Relaxed structures: Pd3Te8

A uniaxial stress strained Pd3Te8 along [0001]. Positive strain is tensile. The atoms and the rest of the lattice relaxed, so that the only stress is the imposed one.

Pd3Te8 (R-3), +0.8% uniaxial strain along [0001], relaxed in r2SCAN (VASP):
{"group": "R-3", "cell": {"a": 9.471, "c": 10.893}, "sites": [["Pd", "9d", 0, 0.5, 0.5], ["Te", "6c", 0, 0, 0.1306], ["Te", "18f", 0.0021, 0.2443, 0.3978]]}

Pd3Te8 (R-3), +0.8% uniaxial strain along [0001], relaxed in PBEsol (Quantum ESPRESSO):
{"group": "R-3", "cell": {"a": 9.333, "c": 10.777}, "sites": [["Pd", "9d", 0, 0.5, 0.5], ["Te", "6c", 0, 0, 0.1341], ["Te", "18f", 0.0018, 0.7608, 0.6037]]}

Pd3Te8 (R-3), +1.6% uniaxial strain along [0001], relaxed in r2SCAN (VASP):
{"group": "R-3", "cell": {"a": 9.447, "c": 10.98}, "sites": [["Pd", "9d", 0, 0.5, 0.5], ["Te", "6c", 0, 0, 0.1298], ["Te", "18f", 0.0023, 0.2442, 0.3977]]}

Pd3Te8 (R-3), +1.6% uniaxial strain along [0001], relaxed in PBEsol (Quantum ESPRESSO):
{"group": "R-3", "cell": {"a": 9.305, "c": 10.862}, "sites": [["Pd", "9d", 0, 0.5, 0.5], ["Te", "6c", 0, 0, 0.1335], ["Te", "18f", 0.0022, 0.7612, 0.6043]]}

Pd3Te8 (R-3), +2.4% uniaxial strain along [0001], relaxed in r2SCAN (VASP) (doubtful):
{"group": "R-3", "cell": {"a": 9.426, "c": 11.066}, "sites": [["Pd", "9d", 0, 0.5, 0.5], ["Te", "6c", 0, 0, 0.1289], ["Te", "18f", 0.0026, 0.2444, 0.3975]]}

Pd3Te8 (R-3), +2.4% uniaxial strain along [0001], relaxed in PBEsol (Quantum ESPRESSO):
{"group": "R-3", "cell": {"a": 9.277, "c": 10.948}, "sites": [["Pd", "9d", 0, 0.5, 0.5], ["Te", "6c", 0, 0, 0.1331], ["Te", "18f", 0.0026, 0.7615, 0.6052]]}

Pd3Te8 (R-3), +2.4% uniaxial strain along [0001], other dimensions held, relaxed in r2SCAN (VASP):
{"group": "R-3", "cell": {"a": 9.497, "c": 11.066}, "sites": [["Pd", "9d", 0, 0.5, 0.5], ["Te", "6c", 0, 0, 0.129], ["Te", "18f", 0.0034, 0.2459, 0.3978]]}

Pd3Te8 (R-3), +2.4% uniaxial strain along [0001], other dimensions held, relaxed in PBEsol (Quantum ESPRESSO):
{"group": "R-3", "cell": {"a": 9.362, "c": 10.948}, "sites": [["Pd", "9d", 0, 0.5, 0.5], ["Te", "6c", 0, 0, 0.133], ["Te", "18f", 0.0014, 0.7594, 0.6045]]}
